Relaxed structures from a DFT study of a Ge dangling bond (backed by two Ge and one O) near the interface of SiO2 on Ge(001)

They can include metastable forms and reference structures, such as a clean host or a free molecule. Learned potentials proposed many of the starting structures, and made any amorphous part.

A reaction's end (Ge96H5O71Si30, charge +1), relaxed in r2SCAN:
202
Lattice="11.3532 0 0 0 11.3532 0 -0.0758 -0.4005 28.642" pbc="T T T"
O 11.328 5.687 0.368
O 5.638 11.203 0.366
Ge 9.831 10.109 0.631
Ge 6.927 6.86 0.81
Ge 10.266 4.366 0.883
Ge 6.692 1.104 1.042
Ge 3.645 3.682 1.044
Ge 4.504 10.032 1.044
Ge 2.001 1.84 1.103
Ge 1.134 6.785 1.133
Ge 11.169 8.568 2.146
Ge 8.427 5.453 2.157
Ge 0.049 2.727 2.294
Ge 5.644 8.325 2.321
Ge 8.435 11.26 2.266
Ge 5.457 2.714 2.36
Ge 2.703 5.458 2.42
Ge 2.853 11.28 2.366
Ge 9.816 7.01 3.576
Ge 1.326 9.825 3.641
Ge 9.89 1.312 3.654
Ge 7.019 4.097 3.657
Ge 4.181 6.925 3.71
Ge 7.093 9.764 3.714
Ge 4.221 1.256 3.876
Ge 1.318 4.105 3.874
Ge 8.446 2.697 5.088
Ge 5.63 5.524 5.111
Ge 11.217 5.605 5.106
Ge 8.474 8.347 5.128
Ge 2.736 8.378 5.075
Ge 11.29 11.231 5.095
Ge 2.768 2.679 5.233
Ge 5.666 11.165 5.173
Ge 9.827 4.151 6.515
Ge 7.028 6.947 6.535
Ge 1.33 6.973 6.538
Ge 4.168 9.766 6.526
Ge 9.89 9.787 6.529
Ge 1.325 1.262 6.578
Ge 7.066 1.267 6.559
Ge 4.216 4.12 6.569
Ge 11.258 2.726 7.926
Ge 2.767 5.54 7.949
Ge 5.591 8.351 7.931
Ge 5.624 2.684 7.976
Ge 8.427 5.533 7.964
Ge 11.289 8.385 7.982
Ge 2.759 11.19 7.956
Ge 8.471 11.19 7.96
Ge 9.874 1.294 9.346
Ge 4.179 1.251 9.375
Ge 1.342 4.108 9.364
Ge 7.033 4.113 9.395
Ge 4.194 6.949 9.37
Ge 9.855 6.94 9.386
Ge 1.354 9.801 9.403
Ge 7.009 9.764 9.351
Ge 11.281 -0.092 10.781
Ge 2.74 2.662 10.789
Ge 8.456 2.67 10.777
Ge 5.601 5.527 10.796
Ge 11.294 5.524 10.796
Ge 2.793 8.375 10.78
Ge 8.409 8.351 10.791
Ge 5.599 11.173 10.78
Ge 9.826 9.837 12.135
Ge 7.033 1.238 12.171
Ge 4.175 4.084 12.172
Ge 9.886 4.057 12.199
Ge 1.378 6.971 12.176
Ge 4.188 9.777 12.238
Ge 1.331 1.27 12.28
Ge 6.996 6.942 12.256
Ge 11.296 8.475 13.484
Ge 8.407 -0.171 13.635
Ge 5.599 2.631 13.554
Ge 2.791 5.52 13.576
Ge 8.473 5.475 13.58
Ge 2.745 -0.19 13.674
Ge 11.276 2.704 13.731
Ge 5.566 8.364 13.707
Ge 9.943 6.974 14.81
Ge 4.165 1.268 15.033
Ge 7 4.059 14.96
Ge 9.881 1.146 15.122
Ge 1.344 4.22 15.077
Ge 4.123 6.938 15.101
Ge 1.352 9.722 15.103
Ge 7.02 9.762 15.13
Ge 0.39 6.187 16.225
Ge 3.027 2.99 16.317
H 10.043 3.88 16.277
Ge 5.455 5.302 16.347
Ge 8.726 8.434 16.28
Ge 8.22 2.445 16.366
Ge 2.247 7.843 16.375
Ge 5.607 -0.078 16.479
Ge 11.055 10.848 16.542
O 4.227 4.159 16.905
H 9.813 4.237 16.898
O 9.971 9.508 16.902
O 6.764 1.221 17.212
O 6.427 5.684 17.79
O 10.832 6.053 17.759
O 8.258 7.625 17.763
H 2.553 8.207 17.825
O 2.421 2.33 17.854
O 4.801 10.595 17.915
O 8.383 2.75 18.135
O 5.694 8.118 18.106
O -0.01 -0.008 18.226
Si 6.914 7.084 18.454
Si 7.042 2.012 18.696
O 1.22 4.503 18.734
O 5.865 3.028 19.009
Si 5.24 9.414 18.958
Si 2.197 3.288 19.137
Si 0.121 5.597 19.175
O 8.98 10.71 19.32
O 3.547 3.99 19.643
Si 10.588 10.777 19.553
O 6.519 9.879 19.803
O 7.15 1.042 19.947
O 0.804 6.892 19.868
O 11.028 9.268 19.912
O 4.067 8.969 19.955
O 10.361 4.921 20.111
O 7.254 7.018 20.052
Si 5.036 3.788 20.16
Si 7.673 10.888 20.238
O 1.624 2.433 20.379
O 5.576 5.249 20.483
O 10.892 0.403 20.8
Si 0.497 8.203 20.773
O 9.534 2.628 21.209
Si 6.872 5.893 21.168
Si 9.553 4.248 21.332
O 8.039 4.784 21.274
Si 3.406 8.453 21.339
O 1.862 8.919 21.27
O 3.385 6.826 21.455
O 5.081 2.988 21.562
O 1.694 4.602 21.831
O 7.95 10.677 21.797
Si 10.457 1.483 21.919
Si 1.623 2.957 21.919
O 11.08 7.683 22.104
Si 2.695 5.745 22.462
O 0.357 2.241 22.59
O 4.186 9.133 22.582
O 10.293 4.622 22.723
O 6.485 6.407 22.66
O 2.875 2.487 22.809
Si 4.257 3.313 22.926
O 9.699 0.717 23.126
O 3.9 4.886 23.137
Si 8.216 0.096 23.198
O 7.184 1.323 23.381
O 4.854 0.189 23.549
O 1.803 6.628 23.483
Si 0.383 7.425 23.571
Si 4.345 10.052 23.91
O 5.13 2.768 24.146
O 8.336 5.388 24.148
Si 5.806 1.305 24.223
Si 9.919 5.168 24.195
Si 7.058 6.345 24.189
O 0.622 8.87 24.236
O 7.98 10.396 24.392
O 10.714 6.549 24.453
O 7.523 7.836 24.558
O 2.901 10.216 24.598
O 5.487 9.432 24.89
Si 7.083 9.273 25.136
Si 1.631 9.524 25.303
O 10.222 4.144 25.411
O 6.129 5.739 25.392
O 6.095 1.02 25.795
O 8.296 2.451 26.058
O 2.212 8.338 26.24
O 0.795 10.59 26.199
Si 9.202 3.692 26.588
H 9.609 7.909 26.626
O 7.482 9.301 26.715
Si 6.878 2.062 26.761
Si 6.535 4.986 26.795
O 6.011 3.447 26.854
O 8.167 4.921 26.94
Si 8.631 8.509 27.559
Si 2.438 8.351 27.834
Si 0.81 10.862 27.8
O 9.941 3.227 27.94
O 1.679 0.843 28.074
O 5.93 5.761 28.092
O 7.212 1.459 28.207
O 3.944 8.791 28.202
H 3.923 3.629 28.25
O 2.057 6.906 28.41
O 1.458 9.507 28.471
O 10.746 -0.317 28.559
O 8.04 7.435 28.592

A reaction's end (Ge96H5O71Si30, charge +1), relaxed in r2SCAN:
202
Lattice="11.3532 0 0 0 11.3532 0 -0.0758 -0.4005 28.642" pbc="T T T"
O 11.324 5.692 0.371
O 5.637 11.211 0.376
Ge 9.827 10.121 0.62
Ge 6.918 6.862 0.814
Ge 10.26 4.376 0.896
Ge 6.685 1.116 1.055
Ge 1.998 1.851 1.108
Ge 3.643 3.692 1.053
Ge 1.129 6.795 1.132
Ge 4.504 10.041 1.058
Ge 11.165 8.58 2.144
Ge 8.417 5.46 2.166
Ge 0.047 2.738 2.301
Ge 5.645 8.333 2.329
Ge 8.438 11.274 2.266
Ge 5.452 2.725 2.374
Ge 2.701 5.472 2.424
Ge 2.849 11.291 2.373
Ge 9.811 7.023 3.577
Ge 1.322 9.835 3.644
Ge 9.89 1.324 3.661
Ge 7.016 4.107 3.669
Ge 4.18 6.937 3.717
Ge 7.096 9.776 3.717
Ge 4.214 1.266 3.886
Ge 1.316 4.119 3.879
Ge 8.448 2.711 5.096
Ge 5.627 5.537 5.119
Ge 11.212 5.618 5.109
Ge 2.734 8.391 5.08
Ge 8.474 8.36 5.133
Ge 11.289 11.243 5.101
Ge 2.765 2.692 5.24
Ge 5.665 11.176 5.177
Ge 9.828 4.166 6.527
Ge 1.327 6.985 6.539
Ge 7.029 6.96 6.541
Ge 4.167 9.779 6.533
Ge 9.889 9.799 6.534
Ge 1.323 1.275 6.585
Ge 7.067 1.281 6.559
Ge 4.215 4.133 6.576
Ge 11.262 2.741 7.937
Ge 5.595 8.365 7.938
Ge 5.626 2.696 7.976
Ge 8.425 5.548 7.978
Ge 2.764 5.555 7.951
Ge 11.289 8.397 7.985
Ge 2.758 11.205 7.964
Ge 8.47 11.208 7.96
Ge 4.185 1.268 9.379
Ge 9.873 1.306 9.35
Ge 1.349 4.124 9.375
Ge 7.03 4.12 9.403
Ge 4.192 6.961 9.37
Ge 9.854 6.962 9.397
Ge 1.35 9.813 9.408
Ge 7.009 9.79 9.353
Ge 11.278 -0.081 10.788
Ge 2.76 2.681 10.797
Ge 8.452 2.675 10.785
Ge 5.592 5.536 10.798
Ge 11.289 5.535 10.802
Ge 2.801 8.394 10.778
Ge 8.414 8.393 10.794
Ge 5.599 11.194 10.79
Ge 7.036 1.242 12.193
Ge 4.198 4.085 12.206
Ge 9.884 4.063 12.2
Ge 1.387 6.986 12.165
Ge 6.989 6.975 12.224
Ge 4.186 9.796 12.248
Ge 9.816 9.876 12.17
Ge 1.346 1.282 12.263
Ge 8.429 5.49 13.535
Ge -0.031 8.506 13.473
Ge 5.641 2.642 13.603
Ge 2.786 5.535 13.58
Ge 2.745 -0.166 13.685
Ge 8.397 -0.142 13.7
Ge 11.257 2.659 13.708
Ge 5.563 8.371 13.702
Ge 9.916 6.994 14.736
Ge 7.063 4.069 14.993
Ge 1.331 4.174 15.037
Ge 4.189 1.265 15.051
Ge 4.12 6.95 15.104
Ge 1.325 9.77 15.126
Ge 9.816 1.243 15.174
Ge 6.956 9.782 15.161
Ge 0.395 6.183 16.104
Ge 8.715 8.446 16.227
Ge 3.047 3.007 16.298
Ge 5.472 5.312 16.33
Ge 8.761 3.049 16.422
Ge 2.231 7.871 16.37
H 9.87 4.1 16.547
Ge 10.984 10.897 16.537
Ge 5.538 -0.11 16.56
O 4.196 4.22 16.9
O 9.971 9.48 16.886
O 6.636 0.98 17.421
O 8.475 7.381 17.696
O 2.409 2.363 17.832
O 6.423 5.7 17.796
O 10.756 6.069 17.82
H 9.874 6.568 17.834
O 4.612 10.388 17.837
H 2.481 8.133 17.851
O 8.336 2.773 18.131
O 6.02 8.229 18.093
O 11.247 -0.004 18.239
Si 7.056 7.035 18.449
Si 7.023 1.974 18.643
O 1.2 4.542 18.683
Si 5.255 9.381 18.941
O 5.827 2.995 18.977
Si 2.183 3.312 19.112
Si 0.126 5.574 19.264
O 8.907 10.593 19.362
Si 10.515 10.736 19.555
O 3.523 3.991 19.673
O 0.803 6.887 19.876
O 4.153 8.704 19.895
O 11.032 9.238 19.889
O 6.342 10.105 19.861
O 7.303 1.173 20.011
O 7.38 6.963 20.048
Si 5.045 3.789 20.127
O 10.345 4.904 20.149
O 1.538 2.472 20.328
Si 7.624 10.969 20.271
O 5.595 5.263 20.423
O 10.838 0.34 20.816
Si 0.525 8.219 20.775
O 9.56 2.594 21.236
Si 6.889 5.858 21.156
O 1.919 8.916 21.203
O 8.027 4.724 21.299
Si 3.443 8.375 21.309
Si 9.54 4.2 21.373
O 3.345 6.763 21.495
O 5.128 3.032 21.554
O 7.909 10.686 21.823
Si 10.456 1.43 21.941
Si 1.606 2.923 21.891
O 1.65 4.573 21.857
O 11.122 7.696 22.107
Si 2.657 5.699 22.511
O 4.224 9.106 22.523
O 0.38 2.167 22.592
O 6.479 6.383 22.638
O 2.9 2.434 22.702
O 10.293 4.594 22.748
Si 4.26 3.284 22.9
Si 8.203 0.088 23.224
O 9.697 0.686 23.159
O 3.86 4.837 23.174
O 7.195 1.332 23.424
O 4.885 0.15 23.535
O 1.775 6.587 23.534
Si 0.373 7.416 23.594
Si 4.362 10.012 23.867
O 5.093 2.727 24.139
O 8.314 5.353 24.14
Si 5.8 1.283 24.235
Si 9.899 5.157 24.211
Si 7.048 6.328 24.173
O 0.614 8.857 24.26
O 10.666 6.557 24.446
O 7.964 10.384 24.415
O 7.534 7.817 24.526
O 2.906 10.178 24.53
O 5.479 9.378 24.866
Si 7.074 9.238 25.13
Si 1.651 9.523 25.294
O 10.212 4.149 25.434
O 6.114 5.744 25.383
O 6.072 1.016 25.813
O 8.278 2.454 26.069
O 2.242 8.349 26.239
O 0.839 10.611 26.183
Si 9.183 3.694 26.605
H 9.607 7.903 26.632
O 7.453 9.247 26.712
Si 6.857 2.069 26.768
O 5.991 3.457 26.845
Si 6.517 4.995 26.791
O 8.149 4.928 26.938
Si 8.624 8.496 27.565
Si 2.444 8.359 27.837
Si 0.819 10.873 27.788
O 9.918 3.233 27.958
O 1.678 0.857 28.078
O 5.92 5.779 28.085
O 7.191 1.481 28.219
O 3.948 8.79 28.219
H 3.924 3.637 28.259
O 2.044 6.914 28.401
O 10.741 -0.317 28.521
O 1.463 9.518 28.463
O 8.056 7.423 28.613

A reaction's end (Ge96H5O71Si30, charge +1), relaxed in r2SCAN:
202
Lattice="11.3532 0 0 0 11.3532 0 -0.0758 -0.4005 28.642" pbc="T T T"
O 11.326 5.68 0.37
O 5.628 11.208 0.362
Ge 9.846 10.107 0.611
Ge 6.921 6.855 0.802
Ge 10.262 4.361 0.883
Ge 6.692 1.102 1.031
Ge 3.651 3.679 1.031
Ge 4.503 10.028 1.034
Ge 2.002 1.835 1.083
Ge 1.133 6.778 1.132
Ge 11.165 8.564 2.145
Ge 8.419 5.452 2.16
Ge 0.048 2.716 2.289
Ge 5.639 8.318 2.319
Ge 8.441 11.25 2.252
Ge 5.456 2.711 2.361
Ge 2.705 5.448 2.417
Ge 2.844 11.276 2.36
Ge 9.883 1.31 3.641
Ge 9.806 7.011 3.568
Ge 1.319 9.823 3.632
Ge 7.014 4.097 3.653
Ge 4.173 6.924 3.702
Ge 7.088 9.762 3.698
Ge 4.211 1.253 3.865
Ge 1.31 4.101 3.862
Ge 8.444 2.697 5.087
Ge 5.617 5.523 5.114
Ge 11.206 5.602 5.105
Ge 8.463 8.347 5.13
Ge 2.729 8.378 5.075
Ge 11.282 11.23 5.095
Ge 2.759 2.678 5.234
Ge 5.659 11.163 5.172
Ge 7.06 1.268 6.545
Ge 9.822 4.149 6.514
Ge 7.017 6.947 6.529
Ge 1.321 6.973 6.525
Ge 4.162 9.764 6.519
Ge 9.878 9.79 6.519
Ge 1.315 1.261 6.571
Ge 4.205 4.12 6.563
Ge 11.253 2.723 7.941
Ge 5.583 8.356 7.945
Ge 5.619 2.683 7.975
Ge 2.753 5.542 7.954
Ge 8.416 5.533 7.971
Ge 11.275 8.383 7.979
Ge 2.751 11.189 7.961
Ge 8.458 11.193 7.967
Ge 9.86 1.291 9.349
Ge 4.177 1.253 9.363
Ge 1.341 4.109 9.369
Ge 7.019 4.113 9.392
Ge 4.181 6.947 9.365
Ge 9.84 6.95 9.378
Ge 1.333 9.801 9.391
Ge 6.996 9.777 9.356
Ge 11.261 -0.104 10.803
Ge 2.758 2.667 10.802
Ge 8.446 2.676 10.797
Ge 5.587 5.527 10.813
Ge 11.271 5.526 10.796
Ge 2.772 8.377 10.784
Ge 8.399 8.365 10.805
Ge 5.588 11.194 10.81
Ge 7.026 1.255 12.196
Ge 4.198 4.069 12.203
Ge 9.876 4.072 12.203
Ge 6.985 6.949 12.248
Ge 1.351 6.971 12.159
Ge 4.162 9.778 12.229
Ge 9.79 9.851 12.167
Ge 1.337 1.267 12.252
Ge 11.271 8.47 13.512
Ge 8.403 5.446 13.61
Ge 2.758 5.507 13.571
Ge 2.731 -0.181 13.693
Ge 8.394 -0.131 13.715
Ge 11.234 2.639 13.709
Ge 5.678 2.689 13.663
Ge 5.546 8.368 13.706
Ge 9.895 6.954 14.798
Ge 4.191 1.265 15.013
Ge 1.276 4.196 15.026
Ge 4.1 6.92 15.055
Ge 1.301 9.748 15.108
Ge 6.922 9.804 15.143
Ge 9.709 1.344 15.182
Ge 7.22 3.932 15.152
Ge 2.997 2.98 16.248
Ge 0.344 6.156 16.22
Ge 8.637 8.434 16.237
Ge 5.476 5.257 16.308
Ge 2.217 7.835 16.352
Ge 10.904 10.925 16.501
Ge 5.531 -0.053 16.58
Ge 9.244 3.346 16.745
O 4.191 4.157 16.813
O 9.891 9.517 16.816
O 6.675 1.006 17.397
O 8.188 7.553 17.69
O 2.407 2.328 17.787
O 6.17 5.784 17.847
O 10.892 6.025 17.804
H 2.543 8.165 17.805
O 4.56 10.573 17.892
O 5.708 8.275 18.059
O 11.206 -0.025 18.2
O 8.585 2.536 18.201
H 8.789 5.377 18.433
Si 6.817 7.147 18.437
Si 7.171 1.915 18.648
O 1.422 4.588 18.721
H 8.275 4.901 18.676
O 6.098 3.065 18.992
Si 5.124 9.479 18.96
Si 2.293 3.279 19.09
Si 0.258 5.597 19.195
O 8.893 10.5 19.364
Si 10.492 10.738 19.54
O 3.698 3.841 19.604
O 0.871 6.928 19.879
O 3.994 8.899 19.937
O 11.077 9.287 19.937
O 6.322 10.044 19.857
O 7.311 1.085 20.021
O 7.137 7.122 20.041
Si 5.191 3.713 20.144
O 10.57 4.85 20.16
O 1.633 2.433 20.295
Si 7.616 10.88 20.278
O 5.662 5.184 20.542
O 10.756 0.441 20.731
Si 0.517 8.211 20.803
Si 6.907 5.961 21.165
O 9.493 2.7 21.284
O 8.199 5.004 21.262
Si 9.643 4.31 21.362
Si 3.406 8.417 21.359
O 1.867 8.903 21.372
O 3.4 6.792 21.468
O 5.182 2.916 21.556
Si 1.643 2.918 21.844
O 1.727 4.564 21.784
O 7.898 10.619 21.839
Si 10.414 1.503 21.892
O 11.078 7.649 22.108
O 0.375 2.203 22.515
Si 2.711 5.694 22.451
O 4.231 9.094 22.576
O 2.909 2.43 22.706
O 6.514 6.449 22.669
O 10.376 4.649 22.769
Si 4.289 3.257 22.871
O 9.694 0.708 23.106
O 3.92 4.826 23.105
Si 8.217 0.078 23.203
O 7.197 1.313 23.41
O 4.882 0.15 23.548
O 1.798 6.557 23.479
Si 0.4 7.393 23.569
Si 4.383 10.012 23.902
O 5.103 2.727 24.142
Si 5.809 1.282 24.226
Si 9.946 5.179 24.226
O 8.357 5.371 24.157
Si 7.093 6.351 24.187
O 0.662 8.844 24.216
O 8.014 10.4 24.43
O 10.723 6.569 24.497
O 7.588 7.826 24.588
O 2.944 10.176 24.603
O 5.523 9.396 24.888
Si 7.118 9.262 25.144
Si 1.66 9.496 25.287
O 10.239 4.154 25.447
O 6.148 5.749 25.385
O 6.087 1.014 25.808
O 8.292 2.458 26.061
O 2.219 8.308 26.239
O 0.824 10.569 26.183
Si 9.2 3.693 26.597
H 9.611 7.861 26.641
O 7.492 9.286 26.733
Si 6.871 2.067 26.754
O 6.007 3.456 26.849
Si 6.537 4.992 26.783
O 8.167 4.923 26.959
Si 8.64 8.487 27.562
Si 2.446 8.337 27.828
Si 0.828 10.848 27.779
O 9.927 3.213 27.954
O 1.693 0.834 28.058
O 5.929 5.775 28.079
O 7.206 1.477 28.209
H 3.933 3.634 28.241
O 3.953 8.778 28.197
O 2.066 6.897 28.42
O 10.765 -0.323 28.542
O 1.471 9.498 28.466
O 8.052 7.447 28.636
